Relaxed structures from a DFT study of the reaction Ru(PhEt)(chd)* → Ru(chd)* + PhEt* on Ru(0001) precovered with 10.1 H per nm²

They can include metastable forms and reference structures, such as a clean host or a free molecule. Learned potentials proposed many of the starting structures, and made any amorphous part.

A slab (H16Ru100), relaxed in rev-vdW-DF2 with the first 50 atoms held:
116
Lattice="13.5531 0 0 -6.7765 11.7373 0 0 0 27.5" pbc="T T F"
Ru 0 1.565 6
Ru 2.711 1.565 6
Ru 5.421 1.565 6
Ru 8.132 1.565 6
Ru 10.842 1.565 6
Ru -1.355 3.912 6
Ru 1.355 3.912 6
Ru 4.066 3.912 6
Ru 6.777 3.912 6
Ru 9.487 3.912 6
Ru -2.711 6.26 6
Ru 0 6.26 6
Ru 2.711 6.26 6
Ru 5.421 6.26 6
Ru 8.132 6.26 6
Ru -4.066 8.607 6
Ru -1.355 8.607 6
Ru 1.355 8.607 6
Ru 4.066 8.607 6
Ru 6.776 8.607 6
Ru -5.421 10.955 6
Ru -2.711 10.955 6
Ru 0 10.955 6
Ru 2.711 10.955 6
Ru 5.421 10.955 6
Ru 1.355 0.782 8.138
Ru 4.066 0.782 8.138
Ru 6.777 0.782 8.138
Ru 9.487 0.782 8.138
Ru 12.198 0.782 8.138
Ru 0 3.13 8.138
Ru 2.711 3.13 8.138
Ru 5.421 3.13 8.138
Ru 8.132 3.13 8.138
Ru 10.843 3.13 8.138
Ru -1.355 5.477 8.138
Ru 1.355 5.477 8.138
Ru 4.066 5.477 8.138
Ru 6.777 5.477 8.138
Ru 9.487 5.477 8.138
Ru -2.711 7.825 8.138
Ru 0 7.825 8.138
Ru 2.711 7.825 8.138
Ru 5.421 7.825 8.138
Ru 8.132 7.825 8.138
Ru -4.066 10.172 8.138
Ru -1.355 10.172 8.138
Ru 1.355 10.172 8.138
Ru 4.066 10.172 8.138
Ru 6.777 10.172 8.138
Ru 0.002 1.566 10.261
Ru 2.711 1.571 10.251
Ru 5.421 1.562 10.258
Ru 8.133 1.564 10.255
Ru 10.843 1.567 10.26
Ru -1.355 3.914 10.271
Ru 1.355 3.914 10.267
Ru 4.064 3.913 10.256
Ru 6.779 3.911 10.275
Ru 9.492 3.909 10.258
Ru -2.705 6.257 10.258
Ru 0.001 6.255 10.26
Ru 2.709 6.261 10.256
Ru 5.424 6.26 10.27
Ru 8.135 6.257 10.272
Ru -4.063 8.605 10.274
Ru -1.349 8.604 10.262
Ru 1.352 8.608 10.266
Ru 4.067 8.609 10.27
Ru 6.777 8.605 10.271
Ru -5.424 10.954 10.26
Ru -2.707 10.955 10.26
Ru 0.003 10.952 10.258
Ru 2.71 10.956 10.269
Ru 5.42 10.955 10.267
Ru -0.012 3.149 12.325
Ru 2.7 3.142 12.35
Ru 10.853 3.132 12.329
Ru -1.34 5.474 12.327
Ru 1.349 5.473 12.322
Ru 0.002 7.782 12.348
Ru 1.365 0.796 12.361
Ru 4.042 0.795 12.361
Ru 6.774 0.804 12.382
Ru 9.504 0.816 12.366
Ru 12.201 0.822 12.361
Ru 5.405 3.135 12.359
Ru 8.17 3.128 12.367
Ru 4.035 5.456 12.359
Ru 6.776 5.476 12.395
Ru 9.524 5.457 12.363
Ru -2.691 7.795 12.364
Ru 2.694 7.798 12.363
Ru 5.421 7.823 12.394
Ru 8.14 7.82 12.396
Ru 1.357 10.147 12.393
Ru -4.065 10.173 12.358
Ru -1.375 10.167 12.387
Ru 4.071 10.17 12.393
Ru 6.795 10.188 12.389
H 5.409 0.014 13.414
H 8.126 0.018 13.397
H 0.014 0.052 13.428
H 10.843 0.052 13.42
H 6.778 2.334 13.415
H 5.372 4.664 13.427
H 8.178 4.668 13.423
H -4.019 7.009 13.427
H 4.018 7.007 13.421
H 6.776 7.039 13.439
H -5.413 9.415 13.434
H -2.692 9.397 13.424
H -0.01 9.372 13.41
H 2.691 9.377 13.426
H 5.424 9.399 13.429
H 2.689 1.594 13.452
